Relaxed structures from a DFT study of the (50-54) twin boundary in WC-type TaN

They can include metastable forms and reference structures, such as a clean host or a free molecule. Learned potentials proposed many of the starting structures, and made any amorphous part.

One form of the boundary (70 N and 70 Ta atoms), relaxed in r2SCAN:
140
Lattice="2.9365 0 0 0 17.65 0 0 0 30.1899" pbc="T T T"
Ta 2.202 13.694 0.195
N 0.734 12.03 0.342
Ta 0.734 17.507 0.591
N 2.202 15.838 0.744
Ta 2.202 3.679 0.989
N 0.734 2.017 1.129
Ta 0.734 7.522 1.438
N 2.202 5.846 1.558
Ta 2.202 11.346 1.88
N 0.734 9.684 2.009
Ta 0.734 15.146 2.272
N 2.202 13.492 2.441
Ta 2.202 1.322 2.641
N 0.734 17.309 2.794
Ta 0.734 5.148 3.063
N 2.202 3.474 3.189
Ta 2.202 8.992 3.554
N 0.734 7.311 3.653
Ta 0.734 12.841 4.006
N 2.202 11.183 4.102
Ta 2.202 16.621 4.313
N 0.734 14.958 4.538
Ta 0.734 2.778 4.705
N 2.202 1.142 4.843
Ta 2.202 6.58 5.149
N 0.734 4.911 5.236
Ta 0.734 10.448 5.602
N 2.202 8.898 5.724
Ta 2.202 14.321 6.147
N 0.734 12.755 6.169
Ta 0.734 0.439 6.357
N 2.202 16.516 6.378
Ta 2.202 4.257 6.765
N 0.734 2.593 6.973
Ta 2.202 9.602 7.912
Ta 2.202 6.797 7.97
N 0.734 8.144 8.119
Ta 0.734 12.367 8.206
Ta 2.202 16.293 8.418
N 0.734 0.264 8.485
Ta 2.202 1.868 8.53
N 2.202 14.055 8.59
N 0.734 10.496 9.17
Ta 0.734 4.552 9.527
N 2.202 6.114 9.864
N 0.734 2.518 9.96
Ta 0.734 14.551 10.259
N 2.202 16.147 10.545
Ta 2.202 10.804 10.665
N 0.734 12.46 10.881
Ta 0.734 6.96 11.162
N 2.202 8.612 11.333
Ta 2.202 2.985 11.509
N 0.734 4.711 11.72
Ta 0.734 16.928 11.931
N 2.202 0.89 12.18
Ta 2.202 13.104 12.364
N 0.734 14.775 12.501
Ta 0.734 9.278 12.787
N 2.202 10.942 12.908
Ta 2.202 5.408 13.202
N 0.734 7.09 13.335
Ta 0.734 1.594 13.626
N 2.202 3.261 13.76
Ta 2.202 15.447 14.012
N 0.734 17.095 14.149
Ta 0.734 11.613 14.442
N 2.202 13.285 14.576
Ta 2.202 7.775 14.877
N 0.734 9.448 15.008
Ta 0.734 3.956 15.29
N 2.202 5.62 15.437
Ta 2.202 0.143 15.686
N 0.734 1.812 15.839
Ta 0.734 13.97 16.084
N 2.202 15.633 16.224
Ta 2.202 10.128 16.533
N 0.734 11.804 16.653
Ta 0.734 6.304 16.975
N 2.202 7.966 17.103
Ta 2.202 2.504 17.367
N 0.734 4.158 17.536
Ta 0.734 16.328 17.736
N 2.202 0.341 17.889
Ta 2.202 12.502 18.158
N 0.734 14.176 18.284
Ta 0.734 8.658 18.649
N 2.202 10.339 18.748
Ta 2.202 4.809 19.101
N 0.734 6.467 19.197
Ta 0.734 1.029 19.408
N 2.202 2.692 19.633
Ta 2.202 14.872 19.8
N 0.734 16.508 19.937
Ta 0.734 11.07 20.244
N 2.202 12.739 20.331
Ta 2.202 7.202 20.697
N 0.734 8.752 20.819
Ta 0.734 3.328 21.242
N 2.202 4.895 21.264
N 0.734 1.134 21.473
Ta 2.202 17.211 21.452
Ta 0.734 13.393 21.86
N 2.202 15.057 22.068
Ta 0.734 8.048 23.007
Ta 0.734 10.853 23.065
N 2.202 9.506 23.214
Ta 2.202 5.283 23.301
Ta 0.734 1.357 23.513
Ta 0.734 15.782 23.625
N 2.202 17.386 23.58
N 0.734 3.595 23.685
N 2.202 7.154 24.265
Ta 2.202 13.098 24.622
N 0.734 11.536 24.959
N 2.202 15.132 25.055
Ta 2.202 3.099 25.354
N 0.734 1.503 25.64
Ta 0.734 6.846 25.76
N 2.202 5.19 25.976
Ta 2.202 10.69 26.257
N 0.734 9.038 26.428
Ta 0.734 14.665 26.604
N 2.202 12.938 26.815
Ta 2.202 0.722 27.026
N 0.734 16.76 27.275
Ta 0.734 4.546 27.459
N 2.202 2.875 27.596
Ta 2.202 8.372 27.882
N 0.734 6.708 28.003
Ta 0.734 12.242 28.297
N 2.202 10.56 28.43
Ta 2.202 16.056 28.721
N 0.734 14.389 28.855
Ta 0.734 2.203 29.107
N 2.202 0.555 29.244
Ta 2.202 6.037 29.536
N 0.734 4.365 29.671
Ta 0.734 9.874 29.972
N 2.202 8.202 30.103

One form of the boundary (70 N and 70 Ta atoms), relaxed in r2SCAN:
140
Lattice="2.9365 0 0 0 17.65 0 0 0 30.1384" pbc="T T T"
Ta 2.202 13.924 0.208
N 0.734 12.244 0.349
Ta 0.734 0.101 0.609
N 2.202 16.076 0.753
Ta 2.202 3.915 1.03
N 0.734 2.256 1.156
Ta 0.734 7.707 1.449
N 2.202 6.052 1.611
Ta 2.202 11.564 1.851
N 0.734 9.887 1.991
Ta 0.734 15.371 2.264
N 2.202 13.713 2.416
Ta 2.202 1.543 2.676
N 0.734 17.526 2.802
Ta 0.734 5.386 3.167
N 2.202 3.708 3.257
Ta 2.202 9.223 3.501
N 0.734 7.538 3.736
N 2.202 11.413 4.036
Ta 0.734 13.055 3.951
Ta 2.202 16.793 4.309
N 0.734 15.129 4.521
Ta 0.734 2.965 4.759
N 2.202 1.31 4.865
Ta 2.202 6.925 5.33
N 0.734 5.162 5.379
Ta 0.734 10.746 5.541
N 2.202 9.249 5.564
N 0.734 12.879 6.148
Ta 2.202 14.419 6.124
Ta 0.734 0.53 6.363
N 2.202 16.616 6.361
Ta 2.202 4.326 6.857
N 0.734 2.665 7.032
N 0.734 7.679 7.074
Ta 2.202 9.329 7.618
Ta 2.202 6.647 8.211
Ta 0.734 12.147 8.236
Ta 2.202 16.206 8.389
N 0.734 0.213 8.465
Ta 2.202 1.809 8.56
N 2.202 13.914 8.578
N 0.734 10.073 9.022
Ta 0.734 4.38 9.61
N 0.734 2.346 10.013
N 2.202 5.862 10.012
Ta 0.734 14.381 10.19
Ta 2.202 10.535 10.521
N 2.202 15.975 10.514
N 0.734 12.221 10.702
Ta 0.734 6.736 11.19
N 2.202 8.413 11.325
Ta 2.202 2.773 11.551
N 0.734 4.486 11.776
Ta 0.734 16.713 11.917
N 2.202 0.67 12.184
Ta 2.202 12.869 12.27
N 0.734 14.543 12.454
Ta 0.734 9.087 12.743
N 2.202 10.748 12.844
Ta 2.202 5.195 13.231
N 0.734 6.895 13.362
Ta 0.734 1.357 13.631
N 2.202 3.032 13.767
Ta 2.202 15.202 13.989
N 0.734 16.852 14.14
Ta 0.734 11.412 14.402
N 2.202 13.062 14.551
Ta 2.202 7.59 14.854
N 0.734 9.267 14.985
Ta 0.734 3.726 15.277
N 2.202 5.406 15.418
Ta 2.202 17.549 15.678
N 0.734 1.574 15.823
Ta 0.734 13.735 16.099
N 2.202 15.393 16.226
Ta 2.202 9.943 16.518
N 0.734 11.598 16.68
Ta 0.734 6.086 16.92
N 2.202 7.763 17.06
Ta 2.202 2.279 17.334
N 0.734 3.937 17.485
Ta 0.734 16.107 17.745
N 2.202 0.124 17.871
Ta 2.202 12.263 18.236
N 0.734 13.942 18.327
Ta 0.734 8.427 18.57
N 2.202 10.112 18.805
Ta 2.202 4.595 19.021
N 0.734 6.237 19.105
Ta 0.734 0.857 19.378
N 2.202 2.521 19.591
Ta 2.202 14.685 19.829
N 0.734 16.34 19.934
Ta 0.734 10.725 20.399
N 2.202 12.488 20.448
Ta 2.202 6.904 20.61
N 0.734 8.401 20.634
Ta 0.734 3.231 21.193
N 2.202 4.771 21.217
N 0.734 1.034 21.43
Ta 2.202 17.12 21.432
Ta 0.734 13.324 21.926
N 2.202 9.971 22.143
N 2.202 14.985 22.101
Ta 0.734 8.321 22.687
Ta 2.202 5.503 23.305
Ta 0.734 11.003 23.28
Ta 0.734 1.444 23.458
N 2.202 17.437 23.534
N 0.734 3.736 23.647
Ta 0.734 15.841 23.629
N 2.202 7.577 24.091
Ta 2.202 13.27 24.679
N 0.734 11.788 25.082
N 2.202 15.304 25.082
Ta 2.202 3.269 25.259
N 0.734 1.675 25.583
Ta 0.734 7.114 25.59
N 2.202 5.429 25.771
Ta 2.202 10.914 26.259
N 0.734 9.237 26.394
Ta 0.734 14.877 26.62
N 2.202 13.164 26.845
Ta 2.202 0.937 26.986
Ta 0.734 4.781 27.339
N 0.734 16.98 27.253
N 2.202 3.107 27.523
Ta 2.202 8.563 27.813
N 0.734 6.902 27.913
Ta 0.734 12.455 28.301
N 2.202 10.755 28.431
Ta 2.202 16.292 28.7
N 0.734 14.618 28.836
Ta 0.734 2.448 29.058
N 2.202 0.798 29.21
Ta 2.202 6.238 29.471
N 0.734 4.588 29.62
Ta 0.734 10.06 29.923
N 2.202 8.383 30.054

One form of the boundary (70 N and 70 Ta atoms), relaxed in r2SCAN:
140
Lattice="2.9365 0 0 0 17.65 0 0 0 30.0553" pbc="T T T"
Ta 2.202 13.854 0.169
N 0.734 12.184 0.328
Ta 0.734 0.048 0.573
N 2.202 16.017 0.71
Ta 2.202 3.874 1.025
N 0.734 2.21 1.135
Ta 0.734 7.675 1.482
N 2.202 6.019 1.62
Ta 2.202 11.502 1.858
N 0.734 9.834 2.037
Ta 0.734 15.322 2.215
N 2.202 13.658 2.378
Ta 2.202 1.5 2.639
N 0.734 17.484 2.755
N 2.202 3.655 3.239
Ta 0.734 5.334 3.167
Ta 2.202 9.163 3.579
N 0.734 7.499 3.75
Ta 0.734 13.017 3.913
N 2.202 11.355 4.074
Ta 2.202 16.769 4.248
N 0.734 15.121 4.427
Ta 0.734 2.913 4.737
N 2.202 1.268 4.829
N 0.734 5.068 5.355
Ta 2.202 6.796 5.363
N 2.202 9.14 5.657
Ta 0.734 10.756 5.654
Ta 2.202 14.438 6.024
N 0.734 13.018 6.069
Ta 0.734 0.491 6.326
N 2.202 16.586 6.305
Ta 2.202 4.281 6.839
N 0.734 2.613 6.979
N 2.202 11.175 7.144
Ta 2.202 9.157 7.73
Ta 0.734 6.753 8.034
Ta 2.202 16.167 8.343
N 0.734 0.18 8.424
Ta 0.734 12.119 8.378
Ta 2.202 1.786 8.506
N 2.202 13.87 8.637
N 0.734 10.056 9.11
Ta 0.734 4.378 9.505
N 2.202 6.059 9.632
N 0.734 2.358 9.948
Ta 0.734 14.402 10.193
N 2.202 16 10.475
Ta 2.202 10.558 10.563
N 0.734 12.251 10.713
Ta 0.734 6.809 11.073
N 2.202 8.434 11.297
Ta 2.202 2.834 11.472
N 0.734 4.593 11.649
Ta 0.734 16.759 11.865
N 2.202 0.719 12.116
Ta 2.202 12.903 12.271
N 0.734 14.582 12.431
Ta 0.734 9.104 12.733
N 2.202 10.771 12.843
Ta 2.202 5.269 13.134
N 0.734 6.942 13.297
Ta 0.734 1.418 13.554
N 2.202 3.105 13.683
Ta 2.202 15.248 13.945
N 0.734 16.905 14.076
Ta 0.734 11.441 14.388
N 2.202 13.097 14.523
Ta 2.202 7.627 14.826
N 0.734 9.298 14.97
Ta 0.734 3.796 15.196
N 2.202 5.466 15.356
Ta 2.202 17.602 15.6
N 0.734 1.633 15.737
Ta 0.734 13.776 16.053
N 2.202 15.44 16.163
Ta 2.202 9.975 16.51
N 0.734 11.631 16.648
Ta 0.734 6.148 16.885
N 2.202 7.816 17.064
Ta 2.202 2.328 17.242
N 0.734 3.992 17.406
Ta 0.734 16.15 17.667
N 2.202 0.166 17.783
Ta 2.202 12.316 18.195
N 0.734 13.995 18.267
Ta 0.734 8.487 18.607
N 2.202 10.151 18.778
Ta 2.202 4.633 18.941
N 0.734 6.295 19.101
Ta 0.734 0.881 19.276
N 2.202 2.529 19.454
Ta 2.202 14.737 19.765
N 0.734 16.382 19.857
Ta 0.734 10.854 20.391
N 2.202 12.581 20.383
Ta 2.202 6.894 20.682
N 0.734 8.51 20.684
Ta 0.734 3.212 21.052
N 2.202 4.632 21.097
N 0.734 1.064 21.333
Ta 2.202 17.158 21.354
Ta 0.734 13.369 21.867
N 2.202 15.037 22.007
N 0.734 6.475 22.172
Ta 0.734 8.493 22.758
Ta 2.202 10.897 23.062
Ta 0.734 1.483 23.37
Ta 2.202 5.531 23.406
Ta 0.734 15.864 23.534
N 2.202 17.47 23.451
N 0.734 3.78 23.665
N 2.202 7.594 24.138
Ta 2.202 13.272 24.532
N 0.734 11.591 24.659
N 2.202 15.292 24.976
Ta 2.202 3.248 25.221
N 0.734 1.65 25.502
Ta 0.734 7.092 25.591
N 2.202 5.399 25.741
Ta 2.202 10.841 26.1
N 0.734 9.216 26.324
Ta 0.734 14.816 26.5
N 2.202 13.057 26.677
Ta 2.202 0.891 26.892
N 0.734 16.931 27.144
Ta 0.734 4.746 27.298
N 2.202 3.068 27.458
Ta 2.202 8.546 27.761
N 0.734 6.879 27.87
Ta 0.734 12.381 28.161
N 2.202 10.708 28.325
Ta 2.202 16.232 28.581
N 0.734 14.545 28.71
Ta 0.734 2.402 28.973
N 2.202 0.745 29.104
Ta 2.202 6.209 29.416
N 0.734 4.553 29.551
Ta 0.734 10.023 29.853
N 2.202 8.352 29.998

The cleaved cell (70 N and 70 Ta atoms, net moment 0.1 μB), relaxed in r2SCAN with forces of up to 0.10 eV/Å left:
140
Lattice="2.9365 0 0 0 17.65 0 0 0 43.1899" pbc="T T F"
Ta 0.735 14.531 6.762
N 2.203 16.071 6.957
Ta 2.203 10.718 7.168
N 0.735 12.397 7.287
Ta 0.735 6.913 7.58
N 2.203 8.593 7.721
Ta 2.203 3.11 7.969
N 0.735 4.8 8.121
Ta 0.735 16.95 8.242
N 2.203 0.997 8.471
Ta 2.203 13.059 8.769
N 0.735 14.748 8.884
Ta 0.735 9.239 9.195
N 2.203 10.908 9.3
Ta 2.203 5.435 9.603
N 0.735 7.097 9.727
Ta 0.735 1.619 9.974
N 2.203 3.287 10.11
Ta 2.203 15.459 10.374
N 0.735 17.119 10.489
Ta 0.735 11.6 10.849
N 2.203 13.278 10.966
Ta 2.203 7.777 11.291
N 0.735 9.443 11.412
Ta 0.735 3.969 11.682
N 2.203 5.629 11.834
Ta 2.203 0.159 12.04
N 0.735 1.824 12.198
Ta 0.735 13.981 12.458
N 2.203 15.649 12.583
Ta 2.203 10.13 12.937
N 0.735 11.809 13.043
Ta 0.735 6.309 13.379
N 2.203 7.971 13.505
Ta 2.203 2.511 13.742
N 0.735 4.162 13.918
Ta 0.735 16.345 14.1
N 2.203 0.353 14.249
Ta 2.203 12.517 14.54
N 0.735 14.192 14.652
Ta 0.735 8.665 15.055
N 2.203 10.346 15.141
Ta 2.203 4.813 15.491
N 0.735 6.471 15.592
Ta 0.735 1.037 15.782
N 2.203 2.696 16.006
Ta 2.203 14.891 16.169
N 0.735 16.524 16.305
Ta 0.735 11.093 16.63
N 2.203 12.763 16.704
Ta 2.203 7.205 17.098
N 0.735 8.753 17.224
Ta 0.735 3.332 17.623
N 2.203 4.897 17.648
N 0.735 1.142 17.849
Ta 2.203 17.224 17.826
Ta 0.735 13.413 18.231
N 2.203 15.075 18.438
Ta 0.735 8.051 19.412
Ta 0.735 10.856 19.414
N 2.203 9.507 19.641
Ta 2.203 5.285 19.683
Ta 0.735 1.372 19.895
Ta 0.735 15.793 19.997
N 2.203 17.399 19.955
N 0.735 3.602 20.075
N 2.203 7.145 20.659
Ta 2.203 13.095 20.983
N 0.735 11.534 21.315
N 2.203 15.133 21.419
Ta 2.203 3.111 21.745
N 0.735 1.517 22.024
Ta 0.735 6.837 22.153
N 2.203 5.19 22.381
Ta 2.203 10.67 22.606
N 0.735 9.019 22.799
Ta 0.735 14.665 22.963
N 2.203 12.933 23.17
Ta 2.203 0.737 23.407
N 0.735 16.771 23.64
Ta 0.735 4.55 23.862
N 2.203 2.883 23.994
Ta 2.203 8.36 24.261
N 0.735 6.701 24.403
Ta 0.735 12.226 24.642
N 2.203 10.544 24.784
Ta 2.203 16.063 25.078
N 0.735 14.389 25.2
Ta 0.735 2.218 25.506
N 2.203 0.566 25.624
Ta 2.203 6.037 25.946
N 0.735 4.371 26.087
Ta 0.735 9.853 26.333
N 2.203 8.187 26.495
Ta 2.203 13.683 26.714
N 0.735 12.014 26.863
Ta 0.735 17.522 27.149
N 2.203 15.846 27.275
Ta 2.203 3.698 27.605
N 0.735 2.032 27.723
Ta 0.735 7.513 28.04
N 2.203 5.848 28.188
Ta 2.203 11.312 28.396
N 0.735 9.658 28.571
Ta 0.735 15.148 28.776
N 2.203 13.483 28.92
Ta 2.203 1.337 29.227
N 0.735 17.314 29.347
Ta 0.735 5.174 29.722
N 2.203 3.492 29.818
Ta 2.203 8.985 30.14
N 0.735 7.318 30.3
Ta 0.735 12.801 30.441
N 2.203 11.149 30.618
Ta 2.203 16.611 30.835
N 0.735 14.952 30.982
Ta 0.735 2.779 31.327
N 2.203 1.127 31.429
N 0.735 4.949 31.926
Ta 2.203 6.638 31.871
Ta 0.735 10.446 32.194
N 2.203 8.951 32.358
N 0.735 12.709 32.515
Ta 2.203 14.269 32.512
Ta 0.735 0.397 32.94
N 2.203 16.445 32.924
Ta 2.203 4.212 33.424
N 0.735 2.532 33.528
Ta 0.735 12.526 34.521
Ta 2.203 9.806 34.727
N 2.203 14.07 34.735
Ta 2.203 6.894 34.823
Ta 2.203 16.125 34.833
N 0.735 8.278 34.949
N 0.735 0.093 35.099
Ta 2.203 1.768 35.152
N 0.735 10.954 35.644
Ta 0.735 4.417 36.067
N 0.735 2.5 36.372
N 2.203 5.675 36.428

The cleaved cell (70 N and 70 Ta atoms, net moment 1.1 μB), relaxed in r2SCAN with forces of up to 0.13 eV/Å left:
140
Lattice="2.9365 0 0 0 17.65 0 0 0 43.1899" pbc="T T F"
Ta 2.203 4.213 6.707
N 0.735 2.918 7.279
N 0.735 8.261 7.276
Ta 2.203 6.799 7.607
Ta 2.203 9.68 7.748
N 0.735 0.251 8.229
Ta 2.203 1.823 8.432
Ta 2.203 16.322 8.375
Ta 0.735 12.329 8.494
N 2.203 14.025 8.691
N 0.735 10.282 9.108
Ta 0.735 4.566 9.275
N 2.203 6.224 9.578
N 0.735 2.509 9.858
Ta 0.735 14.588 10.196
N 2.203 16.213 10.404
Ta 2.203 10.71 10.569
N 0.735 12.418 10.688
Ta 0.735 6.949 10.99
N 2.203 8.573 11.24
Ta 2.203 3.026 11.371
N 0.735 4.758 11.533
Ta 0.735 16.973 11.823
N 2.203 0.929 12.05
Ta 2.203 13.086 12.244
N 0.735 14.78 12.394
Ta 0.735 9.248 12.685
N 2.203 10.926 12.789
Ta 2.203 5.429 13.049
N 0.735 7.087 13.209
Ta 0.735 1.627 13.499
N 2.203 3.291 13.613
Ta 2.203 15.459 13.886
N 0.735 17.116 14.023
Ta 0.735 11.608 14.319
N 2.203 13.284 14.448
Ta 2.203 7.771 14.759
N 0.735 9.449 14.889
Ta 0.735 3.978 15.155
N 2.203 5.63 15.306
Ta 2.203 0.162 15.556
N 0.735 1.832 15.706
Ta 0.735 13.978 15.954
N 2.203 15.646 16.09
Ta 2.203 10.13 16.413
N 0.735 11.809 16.526
Ta 0.735 6.312 16.854
N 2.203 7.973 16.983
Ta 2.203 2.52 17.235
N 0.735 4.17 17.406
Ta 0.735 16.342 17.602
N 2.203 0.356 17.756
Ta 2.203 12.513 18.027
N 0.735 14.189 18.149
Ta 0.735 8.666 18.532
N 2.203 10.346 18.624
Ta 2.203 4.82 18.976
N 0.735 6.476 19.075
Ta 0.735 1.042 19.277
N 2.203 2.703 19.502
Ta 2.203 14.887 19.664
N 0.735 16.522 19.804
Ta 0.735 11.088 20.116
N 2.203 12.758 20.195
Ta 2.203 7.21 20.58
N 0.735 8.757 20.706
Ta 0.735 3.337 21.112
N 2.203 4.901 21.139
N 0.735 1.146 21.346
Ta 2.203 17.223 21.32
Ta 0.735 13.408 21.722
N 2.203 15.071 21.933
Ta 0.735 8.052 22.895
Ta 0.735 10.857 22.908
N 2.203 9.508 23.121
Ta 2.203 5.277 23.176
Ta 0.735 1.36 23.388
N 2.203 17.393 23.449
Ta 0.735 15.79 23.49
N 0.735 3.589 23.563
N 2.203 7.14 24.138
Ta 2.203 13.103 24.477
N 0.735 11.541 24.804
N 2.203 15.138 24.916
Ta 2.203 3.095 25.235
N 0.735 1.501 25.521
Ta 0.735 6.824 25.628
N 2.203 5.175 25.856
Ta 2.203 10.673 26.089
N 0.735 9.018 26.272
Ta 0.735 14.673 26.463
N 2.203 12.942 26.661
Ta 2.203 0.731 26.913
N 0.735 16.77 27.152
Ta 0.735 4.533 27.343
N 2.203 2.869 27.489
Ta 2.203 8.354 27.729
N 0.735 6.69 27.871
Ta 0.735 12.234 28.129
N 2.203 10.546 28.26
Ta 2.203 16.068 28.592
N 0.735 14.394 28.7
Ta 0.735 2.207 29.011
N 2.203 0.561 29.143
Ta 2.203 6.019 29.411
N 0.735 4.353 29.57
Ta 0.735 9.854 29.798
N 2.203 8.182 29.948
Ta 2.203 13.689 30.212
N 0.735 12.017 30.345
Ta 0.735 17.525 30.679
N 2.203 15.85 30.79
Ta 2.203 3.676 31.1
N 0.735 2.023 31.251
Ta 0.735 7.497 31.474
N 2.203 5.84 31.631
Ta 2.203 11.319 31.867
N 0.735 9.662 32.015
Ta 0.735 15.14 32.289
N 2.203 13.478 32.419
Ta 2.203 1.346 32.793
N 0.735 17.322 32.874
Ta 0.735 5.167 33.173
N 2.203 3.484 33.352
Ta 2.203 8.981 33.553
N 0.735 7.315 33.705
Ta 0.735 12.788 33.95
N 2.203 11.126 34.095
Ta 2.203 16.594 34.362
N 0.735 14.927 34.487
Ta 0.735 2.843 34.908
N 2.203 1.141 35.004
Ta 2.203 6.569 35.206
N 0.735 5.088 35.304
Ta 0.735 10.368 35.599
N 2.203 8.922 35.694
Ta 2.203 14.169 35.996
N 0.735 12.723 36.094
Ta 0.735 0.213 36.431
N 2.203 16.401 36.483
